Relaxed structures from a DFT study of the coincidence interface of NiAl(110) with N-terminated wurtzite AlN(000-1)

They can include metastable forms and reference structures, such as a clean host or a free molecule. Learned potentials proposed many of the starting structures, and made any amorphous part.

A periodic cell (Al98N44Ni54), relaxed in r2SCAN with the first 38 atoms held:
196
Lattice="0 8.0993 0 -11.4542 0 0 0.1889 -0.3385 24.4539" pbc="T T T"
Ni -6.597 8.049 1.074
Ni -9.502 3.937 1.153
Ni -3.758 8.055 1.189
Al -8.057 1.951 1.333
Al -5.173 1.978 1.309
Al -2.333 1.968 1.348
Ni -6.667 3.988 1.299
Ni -0.919 3.974 1.28
Ni -9.434 8.006 1.331
Al -10.942 1.941 1.362
Ni -3.819 4.003 1.351
Al -10.909 6.014 1.415
Al -8.055 6.006 1.37
Al -5.213 5.997 1.383
Al -2.33 6.007 1.429
Ni -0.866 8.038 1.365
N -7.737 2.589 22.646
N -10.871 3.323 22.625
N -3.589 7.029 22.637
N -6.723 7.764 22.622
N -9.821 0.411 22.699
N -1.492 1.144 22.728
N -4.626 1.876 22.7
N -2.55 4.085 22.667
N -5.661 4.83 22.693
N -8.753 5.549 22.69
N -0.423 6.28 22.674
Al -6.376 1.395 23.237
Al -10.5 5.043 23.24
Al -2.197 5.853 23.168
Al -5.343 6.617 23.239
Al -3.248 0.661 23.294
Al -9.485 2.189 23.27
Al -1.157 2.929 23.319
Al -7.391 4.315 23.334
Al -8.442 7.317 23.338
Al -0.101 -0.074 23.369
Al -4.289 3.639 23.361
Al -10.94 3.983 3.311
Al -8.104 3.983 3.313
Al -2.371 3.996 3.342
Al -8.054 8.042 3.313
Al -2.393 8.05 3.32
Al -5.245 8.053 3.268
Ni -9.504 1.941 3.359
Ni -6.654 1.988 3.36
Ni -3.824 1.988 3.384
Ni -0.942 1.959 3.38
Al -5.246 3.997 3.353
Ni -9.49 6.017 3.408
Ni -6.665 6.004 3.412
Ni -3.826 6.026 3.387
Ni -0.92 6.024 3.389
Al -10.937 8.04 3.357
Ni -6.671 -0.047 5.345
Ni -9.538 -0.047 5.385
Ni -3.843 -0.038 5.351
Ni -0.981 -0.037 5.375
Al -10.98 1.982 5.371
Al -8.109 1.98 5.375
Al -5.268 1.982 5.383
Al -2.411 1.985 5.374
Ni -9.547 4.007 5.352
Ni -6.685 4.013 5.409
Ni -3.835 4.006 5.408
Ni -0.969 4.002 5.352
Al -10.987 6.029 5.397
Al -8.113 6.031 5.41
Al -5.252 6.035 5.408
Al -2.4 6.032 5.397
Al -11.016 -0.033 7.394
Al -8.127 -0.033 7.392
Al -5.289 -0.033 7.422
Al -2.446 -0.033 7.424
Ni -9.574 1.981 7.372
Ni -6.703 2.005 7.402
Ni -3.867 2.001 7.389
Ni -1.02 1.979 7.36
Al -11.035 4.018 7.386
Al -8.161 4.015 7.408
Al -2.418 4.024 7.433
Ni -9.595 6.04 7.416
Ni -6.7 6.017 7.417
Ni -3.848 6.042 7.432
Ni -1.004 6.065 7.426
Al -5.274 4.022 7.455
Ni -9.617 -0.021 9.38
Ni -6.747 -0.018 9.434
Ni -0.98 -0.026 9.438
Al -11.081 2.033 9.354
Al -8.196 1.983 9.425
Al -2.489 1.998 9.41
Ni -9.619 4.034 9.384
Al -8.172 6.103 9.424
Ni -3.914 -0.005 9.492
Al -5.334 2.028 9.456
Ni -3.849 4.047 9.525
Ni -1.034 4.015 9.462
Ni -6.795 4.052 9.456
Al -11.039 6.011 9.463
Al -5.307 6.065 9.469
Al -2.427 6.06 9.483
Ni -9.762 2.122 11.317
Al -2.41 -0.043 11.434
Ni -1.084 1.913 11.358
Al -5.389 4.085 11.448
Ni -9.571 6.172 11.428
Al -10.855 0.043 11.472
Al -5.486 0.031 11.497
Ni -8.231 0.2 11.46
Ni -3.941 2.012 11.511
Ni -6.888 2.207 11.46
Ni -11.08 4.043 11.479
Al -8.397 4.139 11.477
Ni -6.838 6.108 11.48
Ni -3.869 6.051 11.548
Ni -0.895 6.144 11.543
Al -2.324 4.025 11.566
Ni -3.833 -0.01 13.288
Ni -0.784 0.063 13.326
Al -8.581 2.038 13.257
Al 0.009 2.489 13.266
Ni -6.929 4.146 13.344
Al -10.768 5.425 13.289
Al -8.197 6.921 13.261
Al -5.685 1.977 13.433
Ni -4.038 3.886 13.375
Al -5.328 6.098 13.417
Al -2.338 6.051 13.418
Al -2.558 1.941 13.524
N -9.321 2.143 15.071
N -0.991 2.856 15.067
N -8.321 7.29 15.114
N -0.029 -0.04 15.214
N -3.118 0.782 15.185
N -6.192 1.459 15.224
N -10.462 5.155 15.154
N -7.294 4.385 15.304
N -2.106 5.874 15.28
N -5.242 6.581 15.265
N -4.145 3.651 15.355
Al -9.734 0.389 15.69
Al -1.335 1.123 15.818
Al -7.597 2.645 15.801
Al -10.716 3.379 15.753
Al -2.401 4.102 15.77
Al -5.557 4.807 15.844
Al -8.674 5.547 15.771
Al -0.369 6.345 15.816
Al -3.491 7.086 15.792
Al -6.594 7.794 15.764
Al -4.487 1.915 15.898
N -9.742 0.397 17.621
N -10.771 3.339 17.642
N -1.41 1.143 17.699
N -7.663 2.597 17.695
N -2.42 4.073 17.689
N -5.574 4.816 17.739
N -8.717 5.556 17.672
N -0.367 6.291 17.709
N -3.497 7.048 17.697
N -6.637 7.771 17.672
N -4.529 1.865 17.76
Al -0.025 -0.047 18.276
Al -3.15 0.69 18.32
Al -6.292 1.418 18.293
Al -9.405 2.136 18.259
Al -1.07 2.893 18.285
Al -4.188 3.64 18.293
Al -7.333 4.369 18.273
Al -10.448 5.102 18.278
Al -2.12 5.84 18.275
Al -5.257 6.583 18.271
Al -8.385 7.314 18.258
N -0.072 -0.022 20.181
N -3.189 0.717 20.208
N -6.323 1.445 20.182
N -9.452 2.168 20.154
N -1.116 2.911 20.174
N -4.24 3.657 20.189
N -7.37 4.389 20.176
N -10.48 5.117 20.175
N -2.157 5.863 20.182
N -5.292 6.604 20.169
N -8.425 7.334 20.158
Al -7.712 2.631 20.749
Al -10.831 3.356 20.746
Al -3.55 7.055 20.746
Al -6.683 7.785 20.738
Al -9.791 0.422 20.791
Al -1.448 1.163 20.812
Al -4.583 1.904 20.787
Al -2.503 4.098 20.771
Al -5.627 4.842 20.778
Al -8.736 5.578 20.78
Al -0.403 6.316 20.763

A periodic cell (Al98N44Ni54), relaxed in r2SCAN with the first 38 atoms held:
196
Lattice="0 8.0993 0 -11.4542 0 0 0.1889 -0.3385 24.4539" pbc="T T T"
Ni -6.597 8.049 1.074
Ni -9.502 3.937 1.153
Ni -3.758 8.055 1.189
Al -8.057 1.951 1.333
Al -5.173 1.978 1.309
Al -2.333 1.968 1.348
Ni -6.667 3.988 1.299
Ni -0.919 3.974 1.28
Ni -9.434 8.006 1.331
Al -10.942 1.941 1.362
Ni -3.819 4.003 1.351
Al -10.909 6.014 1.415
Al -8.055 6.006 1.37
Al -5.213 5.997 1.383
Al -2.33 6.007 1.429
Ni -0.866 8.038 1.365
N -7.737 2.589 22.646
N -10.871 3.323 22.625
N -3.589 7.029 22.637
N -6.723 7.764 22.622
N -9.821 0.411 22.699
N -1.492 1.144 22.728
N -4.626 1.876 22.7
N -2.55 4.085 22.667
N -5.661 4.83 22.693
N -8.753 5.549 22.69
N -0.423 6.28 22.674
Al -6.376 1.395 23.237
Al -10.5 5.043 23.24
Al -2.197 5.853 23.168
Al -5.343 6.617 23.239
Al -3.248 0.661 23.294
Al -9.485 2.189 23.27
Al -1.157 2.929 23.319
Al -7.391 4.315 23.334
Al -8.442 7.317 23.338
Al -0.101 -0.074 23.369
Al -4.289 3.639 23.361
Al -5.21 -0.042 3.264
Al -2.361 -0.046 3.316
Ni -9.474 1.944 3.347
Ni -6.62 1.993 3.347
Al -10.908 3.989 3.305
Al -8.073 3.989 3.309
Al -5.212 4.003 3.348
Al -2.337 4.003 3.338
Al -8.019 8.045 3.306
Ni -3.784 1.995 3.376
Ni -0.911 1.966 3.373
Ni -9.457 6.021 3.412
Ni -6.633 6.009 3.415
Ni -3.796 6.031 3.382
Ni -0.89 6.028 3.387
Al -10.905 8.043 3.35
Ni -6.608 -0.031 5.341
Ni -3.78 -0.027 5.34
Ni -9.488 4.016 5.344
Ni -9.475 -0.034 5.375
Ni -0.918 -0.03 5.361
Al -10.928 1.993 5.354
Al -8.048 1.991 5.353
Al -5.19 1.994 5.359
Al -2.347 1.996 5.364
Ni -6.622 4.022 5.392
Ni -3.768 4.023 5.402
Ni -0.906 4.018 5.353
Al -10.924 6.041 5.397
Al -8.052 6.044 5.413
Al -5.193 6.046 5.405
Al -2.338 6.044 5.39
Ni -9.501 1.998 7.323
Ni -6.588 2.012 7.334
Al -10.933 -0.018 7.382
Al -8.029 -0.022 7.387
Al -5.185 -0.02 7.405
Al -2.352 -0.02 7.395
Ni -3.76 2.019 7.386
Ni -0.939 1.997 7.354
Al -10.94 4.038 7.387
Al -8.071 4.041 7.386
Al -5.187 4.039 7.435
Al -2.323 4.04 7.43
Ni -6.606 6.036 7.429
Ni -3.752 6.046 7.421
Ni -9.511 6.075 7.432
Ni -0.913 6.069 7.424
Al -10.974 2.048 9.324
Al -8.032 2.03 9.283
Ni -9.495 -0.005 9.382
Ni -0.905 -0.006 9.4
Al -2.342 2.038 9.443
Al -5.176 2.053 9.417
Ni -9.491 4.048 9.385
Ni -6.672 4.083 9.441
Al -8.06 6.097 9.427
Ni -6.588 0.007 9.456
Ni -3.748 0.019 9.452
Ni -0.911 4.047 9.474
Ni -3.748 4.066 9.494
Al -10.924 6.028 9.481
Al -5.183 6.095 9.467
Al -2.323 6.082 9.483
Ni -9.522 2.025 11.118
Ni -6.687 2.165 11.312
Al -10.861 0.017 11.393
Al -2.266 0.046 11.443
Al -8.054 0.192 11.416
Ni -0.846 2.014 11.438
Al -5.282 4.144 11.441
Al -5.184 0.088 11.483
Ni -3.773 2.113 11.525
Ni -10.895 4.001 11.491
Al -8.288 4.065 11.523
Al -2.253 4.11 11.53
Ni -9.447 6.188 11.482
Ni -6.698 6.205 11.503
Ni -3.749 6.131 11.566
Ni -0.821 6.122 11.562
Al -10.587 2.124 13.214
Ni -8.216 2.172 13.176
Ni -0.697 0.126 13.339
Al -10.772 5.413 13.306
Ni -3.581 0.32 13.383
Al -5.702 1.988 13.434
Ni -3.999 3.907 13.386
Ni -6.844 4.348 13.356
Al -5.196 6.227 13.449
Al -8.096 6.549 13.391
Al -2.041 2.299 13.51
Al -2.288 6.164 13.462
N -9.562 2.158 14.965
N -8.398 7.249 15.129
N -6.285 1.446 15.199
N -1.232 2.853 15.202
N -10.574 5.14 15.172
N -0.135 -0.047 15.255
N -3.237 0.689 15.331
N -4.273 3.639 15.341
N -7.408 4.394 15.276
N -2.199 5.86 15.314
N -5.309 6.562 15.302
Al -9.826 0.373 15.656
Al -7.746 2.627 15.682
Al -10.927 3.365 15.735
Al -2.546 4.099 15.832
Al -5.664 4.795 15.848
Al -8.795 5.523 15.825
Al -0.465 6.333 15.846
Al -6.669 7.784 15.766
Al -1.485 1.093 15.872
Al -4.563 1.886 15.896
Al -3.582 7.05 15.872
N -9.808 0.386 17.603
N -7.761 2.586 17.623
N -10.867 3.33 17.638
N -2.52 4.073 17.738
N -5.664 4.801 17.744
N -8.799 5.54 17.701
N -0.44 6.277 17.735
N -6.707 7.76 17.675
N -1.485 1.118 17.752
N -4.612 1.862 17.769
N -3.576 7.013 17.767
Al -9.486 2.131 18.233
Al -0.087 -0.057 18.284
Al -3.233 0.677 18.331
Al -6.377 1.418 18.267
Al -1.155 2.88 18.294
Al -4.277 3.63 18.312
Al -7.414 4.34 18.264
Al -10.528 5.081 18.291
Al -2.189 5.829 18.316
Al -5.337 6.565 18.291
Al -8.453 7.308 18.257
N -9.493 2.162 20.142
N -0.105 -0.029 20.191
N -3.238 0.715 20.222
N -6.375 1.444 20.17
N -1.159 2.907 20.186
N -4.289 3.654 20.206
N -7.415 4.375 20.172
N -10.521 5.107 20.186
N -2.192 5.859 20.214
N -5.343 6.596 20.186
N -8.466 7.328 20.16
Al -7.754 2.622 20.747
Al -10.868 3.347 20.745
Al -3.591 7.05 20.746
Al -6.723 7.784 20.735
Al -9.825 0.418 20.789
Al -1.487 1.156 20.807
Al -4.628 1.899 20.783
Al -2.543 4.091 20.774
Al -5.671 4.835 20.781
Al -8.772 5.57 20.775
Al -0.434 6.311 20.768

A periodic cell (Al98N44Ni54), relaxed in r2SCAN with the first 38 atoms held:
196
Lattice="0 8.0993 0 -11.4542 0 0 0.1889 -0.3385 24.4539" pbc="T T T"
Ni -6.597 8.049 1.074
Ni -9.502 3.937 1.153
Ni -3.758 8.055 1.189
Al -8.057 1.951 1.333
Al -5.173 1.978 1.309
Al -2.333 1.968 1.348
Ni -6.667 3.988 1.299
Ni -0.919 3.974 1.28
Ni -9.434 8.006 1.331
Al -10.942 1.941 1.362
Ni -3.819 4.003 1.351
Al -10.909 6.014 1.415
Al -8.055 6.006 1.37
Al -5.213 5.997 1.383
Al -2.33 6.007 1.429
Ni -0.866 8.038 1.365
N -7.737 2.589 22.646
N -10.871 3.323 22.625
N -3.589 7.029 22.637
N -6.723 7.764 22.622
N -9.821 0.411 22.699
N -1.492 1.144 22.728
N -4.626 1.876 22.7
N -2.55 4.085 22.667
N -5.661 4.83 22.693
N -8.753 5.549 22.69
N -0.423 6.28 22.674
Al -6.376 1.395 23.237
Al -10.5 5.043 23.24
Al -2.197 5.853 23.168
Al -5.343 6.617 23.239
Al -3.248 0.661 23.294
Al -9.485 2.189 23.27
Al -1.157 2.929 23.319
Al -7.391 4.315 23.334
Al -8.442 7.317 23.338
Al -0.101 -0.074 23.369
Al -4.289 3.639 23.361
Ni -9.46 1.905 3.35
Ni -6.602 1.953 3.341
Al -10.894 3.953 3.303
Al -8.056 3.951 3.308
Al -5.19 3.965 3.345
Al -2.315 3.967 3.335
Al -10.89 8.007 3.348
Al -8.002 8.009 3.304
Al -5.187 8.025 3.265
Al -2.339 8.02 3.317
Ni -0.892 1.932 3.379
Ni -3.76 1.961 3.377
Ni -9.444 5.98 3.403
Ni -6.611 5.971 3.412
Ni -3.776 5.997 3.382
Ni -0.874 5.99 3.382
Ni -9.466 3.931 5.338
Ni -6.574 7.982 5.335
Ni -3.731 7.993 5.34
Al -10.9 1.911 5.359
Al -8.02 1.908 5.352
Al -5.152 1.91 5.36
Al -2.298 1.911 5.371
Ni -6.585 3.937 5.374
Ni -3.717 3.935 5.394
Ni -0.875 3.933 5.361
Al -10.894 5.956 5.392
Al -8.022 5.956 5.401
Al -5.151 5.961 5.401
Al -2.301 5.963 5.387
Ni -9.453 7.98 5.369
Ni -0.879 7.984 5.366
Ni -9.48 1.895 7.336
Ni -6.548 1.885 7.333
Ni -3.677 1.883 7.38
Ni -0.872 1.886 7.39
Al -10.898 3.92 7.397
Al -8.02 3.916 7.357
Al -5.121 3.911 7.398
Al -2.273 3.911 7.447
Ni -6.558 5.927 7.416
Ni -3.681 5.922 7.419
Ni -0.869 5.943 7.415
Ni -9.461 5.953 7.415
Al -10.889 7.962 7.393
Al -8 7.96 7.363
Al -5.119 7.952 7.389
Al -2.277 7.958 7.418
Al -8.009 1.893 9.273
Ni -6.54 3.879 9.343
Al -10.866 1.853 9.4
Al -5.107 1.856 9.366
Ni -9.458 3.899 9.359
Al -7.979 5.866 9.413
Al -5.122 5.921 9.44
Ni -9.417 7.926 9.38
Ni -6.573 7.923 9.375
Al -2.259 1.87 9.486
Ni -3.729 3.883 9.493
Ni -0.829 3.874 9.517
Al -10.864 5.909 9.453
Al -2.254 5.906 9.491
Ni -3.654 7.941 9.461
Ni -0.806 7.942 9.466
Ni -6.635 1.837 11.209
Ni -9.315 1.797 11.262
Ni -7.98 3.789 11.335
Al -7.936 -0.141 11.402
Al -5.156 -0.126 11.387
Ni -9.308 5.832 11.422
Al -2.168 -0.159 11.472
Ni -0.692 1.807 11.544
Ni -3.817 1.924 11.513
Al -10.671 3.825 11.463
Al -5.373 3.903 11.479
Al -2.322 3.874 11.487
Ni -3.74 5.934 11.538
Ni -6.596 5.963 11.478
Al -10.676 7.865 11.496
Ni -0.75 5.839 11.578
Ni -3.628 0.019 13.28
Al -5.682 1.732 13.304
Ni -0.8 3.749 13.279
Ni -3.958 3.84 13.342
Al -7.761 4.959 13.298
Ni -0.584 -0.11 13.393
Al -10.338 1.874 13.366
Al -5.161 6.232 13.407
Ni -8.87 7.181 13.415
Al -10.717 5.714 13.463
Al -2.25 5.916 13.482
Al -2.313 1.958 13.565
N -6.337 1.5 15.082
N -9.636 2.179 15.115
N -7.513 4.442 15.119
N -3.25 0.77 15.215
N -1.284 2.897 15.191
N -5.385 6.583 15.244
N -0.196 -0.015 15.346
N -4.331 3.691 15.289
N -10.622 5.193 15.297
N -8.508 7.396 15.291
N -2.251 5.89 15.369
Al -7.833 2.643 15.621
Al -6.75 7.834 15.712
Al -9.901 0.428 15.812
Al -4.632 1.944 15.834
Al -10.966 3.403 15.762
Al -2.608 4.129 15.84
Al -5.739 4.822 15.802
Al -8.853 5.64 15.826
Al -3.628 7.097 15.814
Al -1.513 1.141 15.915
Al -0.529 6.363 15.916
N -7.791 2.625 17.58
N -6.734 7.802 17.647
N -9.871 0.426 17.714
N -4.656 1.894 17.713
N -10.918 3.365 17.676
N -2.574 4.1 17.743
N -5.719 4.829 17.696
N -8.818 5.567 17.711
N -3.626 7.064 17.722
N -1.541 1.163 17.774
N -0.491 6.314 17.792
Al -6.414 1.449 18.247
Al -0.144 -0.021 18.335
Al -3.289 0.713 18.327
Al -9.521 2.179 18.25
Al -1.197 2.923 18.318
Al -4.328 3.656 18.294
Al -7.452 4.366 18.266
Al -10.558 5.116 18.298
Al -2.246 5.863 18.311
Al -5.38 6.598 18.261
Al -8.478 7.34 18.259
N -0.14 -0.004 20.225
N -3.271 0.734 20.217
N -6.394 1.461 20.155
N -9.505 2.19 20.156
N -1.186 2.93 20.203
N -4.32 3.668 20.191
N -7.43 4.388 20.17
N -10.539 5.131 20.195
N -2.228 5.879 20.212
N -5.363 6.607 20.166
N -8.478 7.345 20.166
Al -10.886 3.368 20.748
Al -3.617 7.067 20.746
Al -6.738 7.798 20.731
Al -9.84 0.437 20.786
Al -1.516 1.177 20.817
Al -4.653 1.916 20.784
Al -7.767 2.637 20.752
Al -2.572 4.11 20.773
Al -5.691 4.851 20.779
Al -8.788 5.587 20.775
Al -0.46 6.325 20.769

A periodic cell (Al98N44Ni54), relaxed in r2SCAN with the first 38 atoms held:
196
Lattice="0 8.0993 0 -11.4542 0 0 0.1889 -0.3385 24.4539" pbc="T T T"
Ni -6.597 8.049 1.074
Ni -9.502 3.937 1.153
Ni -3.758 8.055 1.189
Al -8.057 1.951 1.333
Al -5.173 1.978 1.309
Al -2.333 1.968 1.348
Ni -6.667 3.988 1.299
Ni -0.919 3.974 1.28
Ni -9.434 8.006 1.331
Al -10.942 1.941 1.362
Ni -3.819 4.003 1.351
Al -10.909 6.014 1.415
Al -8.055 6.006 1.37
Al -5.213 5.997 1.383
Al -2.33 6.007 1.429
Ni -0.866 8.038 1.365
N -7.737 2.589 22.646
N -10.871 3.323 22.625
N -3.589 7.029 22.637
N -6.723 7.764 22.622
N -9.821 0.411 22.699
N -1.492 1.144 22.728
N -4.626 1.876 22.7
N -2.55 4.085 22.667
N -5.661 4.83 22.693
N -8.753 5.549 22.69
N -0.423 6.28 22.674
Al -6.376 1.395 23.237
Al -10.5 5.043 23.24
Al -2.197 5.853 23.168
Al -5.343 6.617 23.239
Al -3.248 0.661 23.294
Al -9.485 2.189 23.27
Al -1.157 2.929 23.319
Al -7.391 4.315 23.334
Al -8.442 7.317 23.338
Al -0.101 -0.074 23.369
Al -4.289 3.639 23.361
Al -5.192 -0.035 3.267
Al -2.347 -0.039 3.319
Ni -6.606 1.996 3.347
Al -10.896 3.992 3.3
Al -8.061 3.993 3.306
Al -5.199 4.007 3.341
Al -2.321 4.007 3.33
Al -10.896 8.049 3.349
Al -8.007 8.051 3.304
Ni -9.464 1.948 3.35
Ni -3.767 2.001 3.381
Ni -0.898 1.97 3.378
Ni -9.449 6.023 3.405
Ni -6.619 6.015 3.405
Ni -3.782 6.039 3.375
Ni -0.878 6.032 3.382
Ni -6.583 -0.012 5.337
Ni -9.472 4.034 5.336
Ni -0.885 4.036 5.344
Ni -9.46 -0.018 5.371
Ni -3.745 -0.005 5.358
Ni -0.893 -0.014 5.373
Al -10.909 2.01 5.359
Al -8.028 2.007 5.355
Al -5.163 2.01 5.365
Al -2.313 2.012 5.373
Ni -6.596 4.035 5.372
Ni -3.732 4.037 5.372
Al -10.904 6.059 5.39
Al -8.026 6.063 5.398
Al -5.165 6.067 5.392
Al -2.316 6.063 5.379
Ni -6.559 2.045 7.348
Ni -9.482 2.051 7.33
Al -10.899 0.014 7.392
Al -8.004 0.011 7.368
Al -5.145 0.008 7.405
Al -2.306 0.013 7.431
Ni -3.705 2.033 7.389
Ni -0.893 2.028 7.388
Al -10.926 4.069 7.384
Al -8.033 4.067 7.359
Al -5.124 4.063 7.381
Al -2.288 4.063 7.419
Ni -9.468 6.092 7.403
Ni -6.569 6.072 7.414
Ni -3.709 6.084 7.407
Ni -0.895 6.108 7.401
Al -8.015 2.03 9.291
Ni -9.463 4.104 9.345
Ni -6.555 4.091 9.327
Ni -9.457 0.036 9.354
Ni -6.55 0.038 9.406
Al -10.881 2.064 9.376
Al -5.132 2.061 9.403
Al -10.896 6.098 9.418
Al -5.131 6.122 9.447
Al -8.015 6.167 9.422
Ni -0.827 0.034 9.472
Ni -3.715 0.056 9.502
Al -2.277 2.056 9.48
Ni -3.711 4.068 9.457
Ni -0.894 4.08 9.499
Al -2.296 6.117 9.472
Ni -9.342 2.139 11.264
Ni -6.675 2.103 11.272
Al -7.967 4.107 11.25
Al -10.627 0.004 11.446
Ni -8.036 0.099 11.397
Al -10.878 4.032 11.435
Al -5.239 4.123 11.41
Ni -9.443 6.032 11.427
Al -5.251 0.098 11.508
Al -2.222 0.081 11.481
Ni -0.688 1.976 11.511
Ni -3.784 2.094 11.517
Al -2.315 4.107 11.524
Ni -0.823 6.127 11.513
Ni -6.608 6.183 11.461
Ni -3.735 6.18 11.56
Ni -9.212 4.164 13.155
Ni -0.585 0.01 13.345
Al -10.301 1.899 13.339
Ni -6.816 4.384 13.31
Al -8.136 6.772 13.274
Ni -3.568 0.334 13.391
Al -5.778 1.998 13.414
Ni -4.03 3.854 13.388
Al -10.861 5.865 13.411
Al -5.189 6.213 13.443
Al -1.987 2.306 13.49
Al -2.292 6.172 13.467
N -9.627 2.123 15.116
N -8.441 7.267 15.107
N -6.344 1.448 15.158
N -1.276 2.834 15.209
N -7.464 4.335 15.215
N -10.629 5.154 15.2
N -0.173 -0.076 15.309
N -3.284 0.663 15.344
N -4.31 3.624 15.343
N -2.243 5.842 15.321
N -5.356 6.545 15.289
Al -9.869 0.346 15.748
Al -7.813 2.583 15.682
Al -10.984 3.358 15.745
Al -6.709 7.783 15.748
Al -2.588 4.076 15.833
Al -5.718 4.767 15.818
Al -8.817 5.524 15.773
Al -1.536 1.08 15.88
Al -4.612 1.87 15.877
Al -0.53 6.313 15.906
Al -3.628 7.027 15.879
N -7.792 2.572 17.625
N -9.842 0.362 17.658
N -10.907 3.328 17.655
N -2.555 4.062 17.741
N -5.704 4.79 17.722
N -8.819 5.531 17.671
N -6.738 7.754 17.661
N -1.518 1.109 17.762
N -4.65 1.849 17.757
N -0.481 6.266 17.774
N -3.61 6.999 17.771
Al -9.519 2.127 18.239
Al -0.127 -0.065 18.311
Al -3.269 0.668 18.328
Al -6.409 1.409 18.268
Al -1.187 2.874 18.302
Al -4.314 3.619 18.299
Al -7.446 4.328 18.256
Al -10.547 5.074 18.29
Al -2.229 5.813 18.332
Al -5.372 6.551 18.282
Al -8.473 7.288 18.266
N -9.51 2.158 20.147
N -0.127 -0.033 20.208
N -3.259 0.71 20.221
N -6.393 1.436 20.17
N -1.178 2.903 20.193
N -4.31 3.648 20.198
N -7.432 4.368 20.167
N -10.531 5.105 20.187
N -2.213 5.852 20.224
N -5.362 6.588 20.181
N -8.478 7.318 20.166
Al -7.769 2.617 20.746
Al -10.883 3.344 20.744
Al -3.61 7.045 20.745
Al -6.737 7.777 20.737
Al -9.838 0.413 20.789
Al -1.506 1.153 20.811
Al -4.645 1.895 20.781
Al -2.563 4.085 20.775
Al -5.688 4.829 20.779
Al -8.785 5.563 20.778
Al -0.449 6.304 20.769
